Relaxed structures: amorphous SiO2/HfO2 with an oxide layer of 50% Tm and 50% W

Each slab has the added oxide between SiO2 below and HfO2 above. Learned potentials melted, quenched and relaxed it. DFT then relaxed only its middle, for up to 12 steps.

A slab (Hf24O114Si24Tm4W4), relaxed in r2SCAN:
170
Lattice="10.5 0 0 0 10.5 0 0 0 30" pbc="T T F"
O 3.696 0.195 5.406
O 1.957 2.213 5.444
O 0.95 10.071 5.493
O 6.264 9.827 5.606
O 7.103 7.134 5.779
O 8.821 9.131 5.789
Si 2.177 0.62 5.866
O 6.562 4.452 5.874
O 9.173 5.46 5.87
O 1.336 4.87 5.96
O 0.394 7.495 6.121
O 3.919 3.954 6.218
Si 7.304 8.705 6.234
Si 5.102 0.3 6.262
Si 2.313 3.588 6.31
Si 7.601 5.665 6.316
Si 10.387 9.056 6.277
O 5.554 1.892 6.382
Si 0.138 5.901 6.471
Si 5.445 3.518 6.676
O 2.238 0.575 7.474
O 4.855 10.169 7.747
O 6.982 8.707 7.848
O 10.259 9.547 7.819
O 2.057 3.175 7.857
O 7.612 5.646 7.939
O 0.058 5.784 8.085
O 5.776 3.847 8.266
Si 1.889 1.726 8.542
Si 5.565 8.991 8.612
O 4.657 7.613 8.652
O 0.335 1.472 8.938
Si 6.919 4.729 9.07
O 2.005 7.039 9.055
Si 10.296 10.442 9.148
O 8.771 0.553 9.512
Si 0.839 5.981 9.487
O 3.112 1.587 9.592
O 8.02 3.522 9.596
Si 3.421 7.375 9.78
O 6.505 1.535 10.009
Si 8.082 1.95 10.071
O 1.571 4.663 10.122
O 5.678 9.49 10.119
O 6.434 5.74 10.198
O 0.615 9.706 10.31
O 3.107 8.793 10.563
O 3.688 6.032 10.709
O 10.38 6.486 10.702
Si 5.97 0.323 10.905
Si 3.291 1.74 11.177
Si 2.713 4.825 11.295
Si 1.893 9.591 11.358
O 3.363 3.304 11.516
O 8.551 1.951 11.686
O 2.235 0.682 11.763
O 4.742 1.06 11.778
Si 6.622 6.122 11.782
O 8.141 6.678 11.95
O 7.02 10.361 12.02
Si 9.675 6.211 12.159
O 5.65 7.294 12.34
O 6.417 4.722 12.517
Si 8.258 0.632 12.734
O 9.688 4.626 12.667
O 2.122 5.2 12.713
O 1.604 8.883 12.72
O 9.439 10.201 13.115
Tm 7.883 3.589 13.269
O 10.344 6.887 13.469
O 7.429 1.473 13.884
Si 5.395 7.831 13.868
O 5.322 9.471 13.879
Hf 5.324 0.894 13.979
Tm 0.81 4.943 14.237
Tm 0.25 8.971 14.262
O 3.969 7.309 14.446
O 5.335 3.081 14.493
O 3.59 1.032 14.825
O 6.604 7.347 14.819
O 2.479 3.683 15.112
O 8.115 4.423 15.182
O 10.419 0.386 15.565
O 10.312 3.198 15.675
W 4.134 3.693 15.701
O 2.114 8.988 15.945
O 9.724 7.924 15.967
O 5.732 0.733 16.131
O 1.332 6.269 16.1
O 4.378 5.379 16.215
Hf 3.268 7.276 16.263
Tm 7.621 7.633 16.522
O 8.002 9.77 16.462
Hf 3.339 10.437 16.471
W 0.149 1.633 16.743
O 8.305 1.997 16.658
W 8.63 3.992 16.815
O 4.607 8.741 16.798
Si 0.038 6.891 16.876
O 1.895 1.469 16.99
O 9.32 5.747 17.057
W 7.14 0.62 17.189
O 4.395 2.797 17.24
O 7.082 4.183 17.63
O 10.028 3.368 18.078
O 10.085 0.815 18.311
O 0.271 7.422 18.358
O 3.418 7.201 18.474
O 6.611 7.253 18.46
O 6.551 9.889 18.531
O 3.662 10.468 18.488
O 6.796 1.756 18.753
Hf 4.95 8.557 18.883
Hf 5.364 3.392 19.087
O 3.787 4.463 19.471
Hf 10.335 3.703 20.033
O 9.044 5.263 19.971
O 6.444 4.556 20.092
O 1.225 5.181 20.106
Hf 3.137 6.144 20.197
Hf 7.091 6.333 20.216
Hf 10.421 6.823 20.224
Hf 3.162 0.624 20.319
Hf 6.656 0.505 20.365
Hf 10.219 0.592 20.351
O 1.495 10.161 20.412
O 8.462 10.246 20.501
O 4.989 2.07 20.617
O 1.351 2.272 20.61
O 5.079 7.224 20.605
O 4.918 9.898 20.572
O 8.976 2.367 20.735
O 1.694 7.547 20.826
O 8.618 7.606 20.786
O 3.344 1.063 22.388
O 6.849 1.063 22.388
O 10.348 1.062 22.389
O 3.352 6.314 22.388
O 6.854 6.313 22.385
O 10.349 6.312 22.387
O 3.353 3.59 22.588
O 6.855 3.591 22.585
O 10.352 3.591 22.586
O 3.352 8.842 22.582
O 6.851 8.841 22.58
O 10.352 8.84 22.582
Hf 1.601 2.479 22.874
Hf 5.104 2.48 22.872
Hf 8.602 2.478 22.874
Hf 1.602 7.729 22.869
Hf 5.101 7.729 22.868
Hf 8.601 7.729 22.867
Hf 3.353 5.064 23.974
Hf 6.855 5.068 23.972
Hf 10.352 5.064 23.974
Hf 3.35 10.316 23.973
Hf 6.85 10.313 23.971
Hf 10.35 10.315 23.973
O 1.599 1.11 24.346
O 5.098 1.111 24.344
O 8.6 1.111 24.349
O 1.603 6.36 24.343
O 5.104 6.361 24.342
O 8.602 6.364 24.345
O 1.601 3.918 24.402
O 5.105 3.921 24.399
O 8.603 3.922 24.399
O 1.601 9.169 24.395
O 5.101 9.169 24.395
O 8.599 9.17 24.392

A slab (Hf24O114Si24Tm4W4), relaxed in r2SCAN:
170
Lattice="10.5 0 0 0 10.5 0 0 0 30" pbc="T T F"
O 8.274 3.358 5.199
O 6.327 1.685 5.28
O 5.627 4.313 5.514
O 10.084 5.055 5.608
O 4.597 10.316 5.64
O 1.891 0.118 5.739
Si 6.782 3.162 5.771
O 0.167 2.249 5.913
O 9.786 10.264 6.04
Si 9.652 3.538 6.055
O 1.067 7.062 6.061
O 9.02 7.674 6.08
O 7.184 9.766 6.142
Si 5.993 0.391 6.208
O 3.271 8.268 6.28
Si 0.534 0.724 6.442
O 3.303 5.57 6.355
Si 10.114 6.482 6.418
Si 3.222 9.884 6.36
Si 8.67 9.215 6.571
Si 4.653 4.762 6.78
Si 2.508 6.942 6.772
O 6.888 3.154 7.399
O 4.352 3.371 7.616
O 9.363 3.619 7.638
O 5.704 0.952 7.732
O 5.41 5.811 7.746
O 3.261 10.345 7.912
O 9.987 6.098 8.01
O 0.81 0.624 8.072
Si 5.638 2.513 8.205
O 8.748 9.251 8.192
O 2.224 7.022 8.365
Si 9.175 4.836 8.677
O 6.569 7.898 8.69
O 7.698 5.417 8.941
Si 6.348 6.304 8.946
Si 2.168 0.381 8.962
Si 7.722 8.83 9.365
O 6.004 2.623 9.737
O 2.323 4.845 9.879
Si 2.281 6.527 9.89
O 2.39 1.711 9.961
O 9.876 4.423 10.039
O 6.993 10.119 10.004
O 2.118 9.704 10.106
O 5.653 5.947 10.355
Si 0.818 4.798 10.636
O 3.384 7.461 10.589
O 8.369 7.965 10.589
O 0.884 6.438 10.8
Si 3.173 8.996 11.13
O 4.59 9.814 11.136
Si 5.884 2.582 11.331
Si 6.156 10.153 11.399
O 4.301 2.665 11.562
O 0.92 3.525 11.633
W 2.492 2.495 11.765
O 6.577 3.919 11.918
Si 5.955 5.443 11.854
O 6.363 1.177 11.955
Si 7.925 7.874 12.165
O 6.831 9.069 12.387
O 7.096 6.419 12.485
O 2.582 8.856 12.606
O 2.22 1.135 12.739
O 4.62 5.486 12.694
O 9.055 7.714 13.236
O 2.794 3.718 13.261
O 2.383 6.399 13.635
Si 3.432 5.15 13.767
Si 2.792 7.962 13.952
Tm 8.413 6.126 14.499
O 4.273 8.061 14.526
O 9.248 4.194 14.746
O 0.765 2.319 14.782
O 1.719 8.623 15.026
O 3.952 4.956 15.236
O 5.224 2.344 15.464
O 6.376 10.368 15.549
O 8.422 1.527 15.58
W 9.792 2.753 15.632
Tm 2.786 1.808 15.679
O 6.775 5.836 16.15
O 9.008 7.017 16.201
W 6.564 1.469 16.294
Tm 4.967 8.873 16.313
O 3.487 10.426 16.262
O 1.129 0.531 16.563
W 1.743 9.354 16.73
Tm 5.197 4.336 16.759
O 7.082 3.213 17.121
Si 7.704 6.83 17.087
O 3.376 3.014 17.26
O 10.268 3.147 17.265
O 6.775 8.155 17.333
O 0.242 8.544 17.298
O 3.15 8.171 17.356
O 6.025 1.119 17.969
O 8.07 6.533 18.669
O 8.69 1.545 19.035
O 5.13 3.921 19.028
O 5.023 6.73 19.033
O 1.726 9.541 19.009
O 1.503 1.716 19.116
O 5.065 9.31 19.133
Hf 7.017 2.82 19.209
Hf 3.091 2.992 19.218
O 8.616 4.057 19.213
O 1.487 4.239 19.166
O 1.601 6.985 19.216
Hf 10.462 8.219 19.316
O 8.579 9.14 19.294
Hf 3.367 7.995 19.445
Hf 6.732 8.061 19.441
Hf 10.311 2.838 19.457
O 3.582 1.365 20.403
Hf 8.591 0.211 20.584
Hf 1.637 0.312 20.596
O 6.727 1.327 20.608
Hf 5.063 5.381 20.607
Hf 8.482 5.453 20.624
O 10.114 6.652 20.608
Hf 5.112 0.116 20.672
Hf 1.513 5.555 20.655
O 10.324 1.364 20.924
O 3.361 6.577 20.934
O 6.798 6.613 20.898
O 6.803 4.046 21.03
O 3.332 4.083 21.03
O 10.498 9.375 21.007
O 10.322 4.129 21.119
O 6.809 9.338 21.112
O 3.312 9.357 21.092
O 1.582 5.238 22.744
O 5.083 5.242 22.745
O 8.575 5.243 22.746
O 1.582 10.487 22.739
O 5.083 10.491 22.74
O 8.573 10.492 22.74
O 1.585 2.712 22.934
O 5.087 2.714 22.94
O 8.585 2.715 22.938
O 1.584 7.961 22.936
O 5.085 7.964 22.941
O 8.583 7.964 22.938
Hf 3.335 3.828 23.226
Hf 6.834 3.832 23.229
Hf 10.335 3.827 23.226
Hf 3.336 9.076 23.223
Hf 6.834 9.081 23.226
Hf 10.335 9.076 23.222
Hf 1.585 1.24 24.322
Hf 5.086 1.241 24.326
Hf 8.584 1.242 24.324
Hf 1.585 6.491 24.326
Hf 5.085 6.492 24.33
Hf 8.583 6.493 24.329
O 3.335 5.196 24.699
O 6.832 5.199 24.707
O 10.333 5.197 24.697
O 3.334 10.446 24.694
O 6.833 10.448 24.702
O 10.332 10.446 24.692
O 3.334 2.387 24.752
O 6.836 2.389 24.752
O 10.336 2.387 24.751
O 3.334 7.639 24.753
O 6.836 7.64 24.754
O 10.335 7.639 24.752

A slab (Hf24O114Si24Tm4W4), relaxed in r2SCAN:
170
Lattice="10.5 0 0 0 10.5 0 0 0 30" pbc="T T F"
O 10.432 10.447 5.054
O 2.629 0.649 5.155
O 0.204 5.222 5.152
O 7.85 9.579 5.177
O 0.784 2.546 5.332
O 2.8 4.302 5.272
O 8.093 5.905 5.343
O 5.471 4.987 5.384
O 6.049 7.687 5.536
O 9.876 7.841 5.505
Si 1.084 0.961 5.636
O 5.212 10.276 5.551
Si 1.238 4.073 5.733
Si 9.383 9.387 5.747
O 4.524 2.376 5.867
Si 6.55 6.152 5.85
Si 9.622 6.257 5.853
Si 6.425 9.243 5.935
Si 4.026 0.804 6.023
Si 4.257 4.004 5.967
O 1.032 0.646 7.223
O 1.184 4.244 7.345
O 6.723 6.075 7.444
O 9.28 9.691 7.352
O 4.113 4.438 7.524
O 9.85 6.064 7.471
O 6.734 9.429 7.537
O 3.598 0.367 7.557
Si 2.177 0.593 8.345
Si 8.024 10.09 8.301
O 7.815 1.216 8.391
Si 0.467 5.274 8.365
O 5.628 2.714 8.671
O 7.813 3.924 8.755
Si 7.146 5.418 8.849
Si 4.766 4.066 8.937
O 2.209 2.07 8.973
Si 7.167 2.476 9.191
O 1.56 6.114 9.265
O 10.211 4.364 9.484
O 1.964 10.041 9.538
O 5.711 5.195 9.582
O 7.966 6.497 9.701
O 8.206 9.572 9.794
O 3.657 3.905 10.081
Si 2.584 2.773 10.347
O 7.047 2.138 10.763
Si 1.595 6.45 10.888
O 1.307 8.006 10.984
Si 1.366 9.572 10.972
Si 10.462 4.136 11.079
O 1.342 3.273 11.159
Si 8.937 9.445 11.229
O 10.373 10.18 11.179
Si 7.811 6.91 11.267
O 3.287 1.667 11.351
O 0.418 5.612 11.622
O 6.546 7.915 11.561
O 9.112 7.871 11.569
O 2.975 6.206 11.73
Tm 5.515 1.197 11.862
O 9.412 3.377 11.977
O 7.684 5.643 12.178
O 2.294 10.043 12.229
O 7.93 10.018 12.388
Si 2.454 1.075 12.716
Si 6.68 8.943 12.824
O 5.428 9.914 12.886
Tm 7.711 3.873 13.118
O 1.029 1.585 13.195
O 5.756 2.775 13.239
O 3.488 4.123 13.189
Si 3.256 5.736 13.265
O 3.619 1.474 13.765
O 4.652 6.365 13.935
Si 4.308 2.976 13.997
O 7.141 8.121 14.152
O 2.102 6.229 14.273
Hf 0.15 2.399 14.762
O 9.075 3.645 14.801
O 6.967 5.193 14.928
O 1.396 3.75 15.216
O 0.219 8.95 15.33
O 4.414 3.292 15.519
O 9.646 6.224 15.504
W 5.715 6.497 15.46
O 9.028 1.146 15.62
Tm 8.675 8.145 15.578
Hf 0.985 5.616 15.785
O 1.155 1.048 16.042
O 5.303 8.198 16.066
O 3.077 9.453 16.108
O 6.052 0.773 16.39
W 1.363 9.826 16.367
Hf 8.406 4.749 16.472
O 4.911 5.573 16.663
O 7.393 6.785 16.766
O 7.433 2.946 16.865
O 7.866 9.644 16.946
W 7.902 0.975 16.979
O 10.327 4.338 17.229
Hf 4.91 9.761 17.228
Tm 5.194 2.792 17.305
O 1.33 6.924 17.315
O 3.826 1.099 17.654
O 0.988 9.605 18.113
O 2.718 4.73 18.392
O 9.041 1.007 18.45
O 6.507 1.487 18.658
O 7.927 5.187 18.666
O 9.284 7.902 18.709
O 1.189 1.885 18.814
Hf 7.43 7.259 18.804
O 5.937 8.749 18.828
Hf 0.937 3.975 18.867
O 3.474 9.3 18.852
Hf 0.73 7.473 19.019
Hf 2.838 0.671 19.301
O 4.933 3.378 19.582
O 5.064 6.428 19.577
O 0.024 5.675 19.654
Hf 10.256 1.244 20.014
O 9.858 3.179 20.128
Hf 3.719 4.958 20.062
Hf 4.406 8.146 20.176
W 6.083 1.919 20.334
O 2.483 6.997 20.348
O 4.478 0.863 20.365
Hf 8.684 4.835 20.477
O 2.193 3.573 20.592
O 1.353 10.471 20.607
O 7.296 0.524 20.769
O 7.761 6.715 20.795
O 7.231 3.26 20.879
O 5.462 8.686 21.911
O 0.225 1.582 22.185
O 0.297 5.189 22.214
O 5.436 5.479 22.166
O 0.364 8.524 22.283
O 2.832 8.664 22.301
O 2.849 1.546 22.446
O 5.644 1.699 22.358
O 2.909 5.202 22.36
Hf 2.009 3.41 22.588
O 8.104 4.903 22.65
Hf 1.802 6.865 22.606
Hf 6.836 10.359 22.594
Hf 1.721 10.361 22.67
Hf 7.045 6.729 22.777
O 8.08 8.755 22.821
O 8.155 1.271 23.246
Hf 6.956 3.208 23.736
Hf 4.319 8.637 23.715
Hf 9.683 5.088 23.834
Hf 4.439 5.338 23.869
Hf 9.741 8.43 23.872
Hf 4.371 1.451 23.968
Hf 9.916 1.751 23.967
O 3.595 3.415 24.038
O 0.68 3.414 24.113
O 0.489 6.841 24.176
O 3.176 6.955 24.204
O 5.668 7.167 24.151
O 5.614 10.174 24.163
O 8.549 6.781 24.295
O 0.087 10.325 24.32
O 3.065 10.298 24.277
O 8.767 3.361 24.676
O 6.127 4.694 24.655
O 5.897 2.141 24.975

A slab (Hf24O114Si24Tm4W4), relaxed in r2SCAN:
170
Lattice="10.5 0 0 0 10.5 0 0 0 30" pbc="T T F"
O 8.019 7.15 5.262
O 6.321 9.27 5.367
O 5.318 6.712 5.513
O 8.17 0.663 5.717
O 4.869 4.063 5.654
Si 6.573 7.713 5.84
O 5.598 1.404 5.889
O 0.346 6.641 5.909
O 3.066 2.214 6.067
Si 6.651 0.181 6.154
O 2.818 5.676 6.16
O 0.367 1.914 6.305
Si 4.449 5.534 6.254
Si 9.285 6.987 6.3
Si 4.62 2.615 6.387
O 8.524 3.012 6.486
Si 9.27 1.555 6.582
O 1.88 10.378 6.632
Si 1.857 1.486 6.864
Si 1.638 6.504 6.911
O 9.398 8.479 6.953
O 8.886 5.684 7.183
O 2.342 7.92 7.231
O 6.735 7.722 7.46
Si 8.494 4.187 7.599
O 4.791 5.529 7.85
O 6.513 10.289 7.752
O 9.37 0.597 7.905
Si 1.972 9.331 7.866
O 4.869 2.918 7.988
Si 9.541 9.507 8.209
O 7.057 4.287 8.299
O 1.124 5.967 8.377
O 2.27 1.735 8.452
O 9.59 3.572 8.627
Si 5.484 4.293 8.644
Si 6.81 8.898 8.569
O 0.569 9.319 8.702
O 3.149 9.835 8.858
O 8.315 9.051 9.186
Si 3.052 0.813 9.613
O 5.802 8.701 9.825
Si 0.993 5.802 9.982
O 4.482 1.235 10.203
Si 9.519 3.63 10.228
O 5.432 4.127 10.274
O 10.077 5.166 10.504
O 8.068 3.092 10.617
O 2.197 4.862 10.604
O 1.221 7.273 10.609
O 0.204 2.635 10.663
O 1.986 0.752 10.856
Tm 6.339 1.985 10.949
O 5.339 6.553 11.228
Si 5.102 8.157 11.184
Si 0.526 1.231 11.333
O 3.522 8.425 11.325
O 9.947 0.074 11.485
Si 5.428 5.03 11.687
Si 2.123 7.756 11.877
Si 2.55 4.881 12.198
O 4.109 4.416 12.42
O 6.773 4.781 12.526
O 5.853 8.85 12.471
O 2.524 6.406 12.706
O 6.87 2.229 12.942
O 1.296 8.649 12.865
O 0.597 1.655 12.99
O 9.255 3.641 13.006
O 1.474 4.064 13.066
Si 7.627 3.598 13.331
Tm 10.472 10.03 13.484
Si 0.221 3.157 13.575
Si 5.498 8.927 14.055
O 4.493 7.592 14.362
O 4.647 10.285 14.364
O 1.854 10.456 14.695
O 7.532 4.008 14.912
O 9.038 9.564 14.966
O 6.689 8.736 15.094
O 0.162 3.091 15.155
O 4.072 2.09 15.622
W 3.259 0.091 15.667
O 4.43 5.122 15.701
W 4.152 6.976 16.081
O 3.61 8.939 16.341
W 7.965 9.535 16.426
W 4.085 3.512 16.694
O 2.408 4.02 16.829
Hf 7.697 4.349 16.807
O 6.541 0.083 16.919
O 2.631 6.668 16.943
Tm 0.285 3.952 17.013
O 9.306 5.582 16.989
O 2.474 0.831 17.107
O 5.609 6.982 17.097
O 9.148 0.188 17.239
O 5.913 3.458 17.301
O 8.772 2.954 17.618
O 8.219 8.127 17.571
O 3.878 2.702 18.459
Tm 5.803 1.389 18.561
O 0.72 2.624 18.729
O 7.437 5.449 18.802
Hf 9.443 6.669 18.787
O 0.627 7.784 18.777
Hf 9.507 1.328 18.875
O 0.642 5.277 18.864
O 4.096 5.278 18.883
O 0.673 0.089 18.988
O 4.101 0.144 18.963
O 4.029 7.803 19.052
Hf 2.352 1.276 19.154
Hf 5.688 6.61 19.177
Hf 2.32 6.696 19.215
O 7.639 0.707 19.28
O 5.976 3.004 20.159
O 6.167 8.223 20.204
O 9.098 8.223 20.18
O 9.246 2.94 20.359
Hf 0.618 3.968 20.404
Hf 4.134 3.95 20.385
Hf 0.507 9.183 20.388
Hf 4.123 9.322 20.431
Hf 7.64 4.148 20.465
Hf 7.608 9.629 20.496
O 2.418 2.847 20.582
O 9.346 5.49 20.75
O 2.256 8.124 20.68
O 2.343 5.387 20.849
O 2.401 0.132 20.886
O 9.465 0.169 20.897
O 5.809 5.46 20.901
O 5.78 0.117 20.952
O 0.605 4.266 22.534
O 4.1 4.267 22.536
O 7.609 4.269 22.536
O 0.6 9.517 22.529
O 4.11 9.518 22.53
O 7.604 9.519 22.529
O 0.608 1.545 22.717
O 4.103 1.546 22.722
O 7.606 1.545 22.722
O 0.605 6.791 22.727
O 4.105 6.793 22.724
O 7.603 6.794 22.725
Hf 2.354 0.427 23.008
Hf 5.854 0.428 23.01
Hf 9.356 0.426 23.009
Hf 2.354 5.674 23.019
Hf 5.853 5.677 23.016
Hf 9.354 5.675 23.019
Hf 0.607 3.01 24.115
Hf 4.104 3.01 24.117
Hf 7.607 3.01 24.115
Hf 0.605 8.261 24.113
Hf 4.106 8.262 24.113
Hf 7.604 8.265 24.114
O 2.354 1.857 24.542
O 5.854 1.863 24.538
O 9.358 1.86 24.535
O 2.35 4.301 24.493
O 5.855 4.304 24.487
O 9.359 4.303 24.493
O 2.357 7.111 24.545
O 5.853 7.114 24.542
O 9.353 7.113 24.542
O 2.352 9.551 24.476
O 5.856 9.557 24.485
O 9.354 9.555 24.484

A slab (Hf24O114Si24Tm4W4), relaxed in r2SCAN:
170
Lattice="10.5 0 0 0 10.5 0 0 0 30" pbc="T T F"
O 5.676 0.878 5.139
O 5.989 3.707 5.271
O 4.788 8.552 5.355
O 7.83 5.786 5.546
O 5.156 6.067 5.902
Si 5.959 2.256 6.021
Si 6.423 5.077 6.047
O -0.001 6.681 5.994
O 2.629 6.923 6.033
Si 5.198 10.013 5.958
Si 4.192 7.309 6.261
O 2.158 2.069 6.415
O 1.403 4.589 6.41
Si 8.938 6.659 6.401
O 8.448 8.192 6.394
O 8.978 0.225 6.629
O 7.445 2.252 6.644
O 3.774 10.405 6.627
Si 1.363 6.176 6.734
O 10.113 2.678 6.937
O 6.44 9.789 6.979
O 4.737 2.256 7.121
Si 1.163 3.161 7.097
Si 3.377 1.341 7.211
Si 8.837 1.728 7.242
Si 8.029 9.513 7.187
O 6.666 4.734 7.641
O 8.926 6.031 7.912
O 4.245 7.67 7.859
O 1.363 6.406 8.361
O 6.693 7.176 8.482
Si 7.486 5.762 8.595
O 2.813 1.052 8.708
O 1.645 3.34 8.653
O 8.643 1.626 8.849
O 8.263 9.516 8.797
Si 5.213 7.354 9.099
Si 2.543 2.4 9.629
Si 8.858 0.24 9.748
O 4.671 5.969 9.841
Si 0.795 6.471 9.82
O 3.779 3.413 9.952
O 7.795 5.128 10.015
O 5.191 8.552 10.153
O 10.321 10.372 10.219
O 10.396 5.252 10.259
O 5.299 0.756 10.542
Si 4.393 4.661 10.768
O 1.137 7.594 10.782
O 1.778 1.965 10.959
O 7.94 0.47 11.071
Si 8.994 5.072 11.073
Si 4.726 9.782 11.127
O 5.822 4.189 11.367
O 3.199 9.708 11.47
Si 6.494 0.742 11.688
Tm 1.126 9.596 11.677
O 9.055 3.671 11.872
O 3.442 4.934 12.094
O 8.755 6.265 12.141
O 5.831 9.906 12.396
Si 1.697 1.988 12.59
O 6.62 2.057 12.663
Si 6.294 3.63 12.783
O 1.103 0.65 13.134
O 3.133 2.486 13.143
O 0.809 3.273 13.059
Si 9.771 3.506 13.357
Si 3.451 4.041 13.488
O 7.265 4.651 13.579
O 0.618 8.517 13.637
Si 8.42 5.816 13.682
O 5.06 3.794 13.841
O 9.022 2.331 14.171
O 9.684 4.913 14.177
O 8.408 10.121 14.545
O 8.09 7.046 14.601
O 2.941 4.647 14.857
W 0.897 8.594 15.37
W 8.534 1.14 15.534
O 1.721 7.123 15.857
Hf 7.867 8.547 15.878
O 1.886 9.974 15.899
Tm 5.419 3.594 15.978
O 5.841 8.155 16.083
O 7.142 2.242 16.22
O 4.474 1.666 16.279
O 10.005 1.091 16.404
O 9.901 8.585 16.386
O 6.213 5.529 16.542
Tm 2.402 5.31 16.839
O 7.524 10.37 16.818
Tm 2.692 0.997 17.183
O 0.933 3.704 17.248
O 3.974 4.074 17.386
Hf 5.853 0.838 17.499
W 5.722 6.966 17.463
O 3.922 7.014 17.619
O 7.636 7.692 17.778
O 4.241 10.135 17.852
O 5.569 2.345 18.839
O 9.73 2.252 18.81
O 2.395 2.425 18.974
W 0.506 3.456 18.976
O 5.587 5.41 19.097
O 2.079 10.416 19.096
O 2.286 4.964 19.226
O 5.699 8.012 19.223
O 9.902 4.851 19.271
O 9.27 10.301 19.252
O 6.346 10.465 19.293
Hf 4.186 3.834 19.366
Hf 3.789 8.947 19.511
O 1.979 7.873 19.638
Hf 7.71 8.924 19.58
Hf 0.455 9.257 19.575
O 9.66 7.77 19.781
Hf 2.405 1.283 20.743
Hf 9.255 1.277 20.745
Hf 5.985 1.31 20.751
O 7.641 2.337 20.804
O 0.648 2.466 20.815
Hf 9.178 6.083 20.808
Hf 2.414 6.228 20.798
Hf 5.816 6.425 20.806
O 4.124 2.342 20.925
O 4.057 7.512 20.988
O 7.523 7.529 20.967
O 3.974 10.267 21.049
O 4.088 4.995 21.212
O 0.593 10.274 21.249
O 7.518 5.076 21.277
O 7.694 10.295 21.304
O 0.59 5.502 21.365
O 2.335 0.999 22.907
O 5.835 1.002 22.907
O 9.327 1.004 22.908
O 2.336 6.249 22.906
O 5.833 6.252 22.906
O 9.327 6.253 22.907
O 2.34 3.723 23.098
O 5.84 3.725 23.104
O 9.339 3.727 23.104
O 2.34 8.973 23.099
O 5.84 8.976 23.104
O 9.338 8.978 23.104
Hf 0.589 4.839 23.39
Hf 4.089 4.84 23.39
Hf 7.588 4.843 23.393
Hf 0.59 10.089 23.391
Hf 4.09 10.09 23.392
Hf 7.588 10.093 23.395
Hf 2.34 2.254 24.49
Hf 5.839 2.255 24.493
Hf 9.338 2.257 24.493
Hf 2.34 7.503 24.489
Hf 5.84 7.503 24.492
Hf 9.338 7.506 24.492
O 0.586 0.961 24.86
O 4.09 0.96 24.863
O 7.584 0.964 24.867
O 0.592 3.401 24.917
O 4.087 3.402 24.917
O 7.59 3.405 24.919
O 0.586 6.21 24.858
O 4.089 6.209 24.862
O 7.584 6.213 24.865
O 0.592 8.651 24.916
O 4.089 8.651 24.918
O 7.591 8.654 24.919
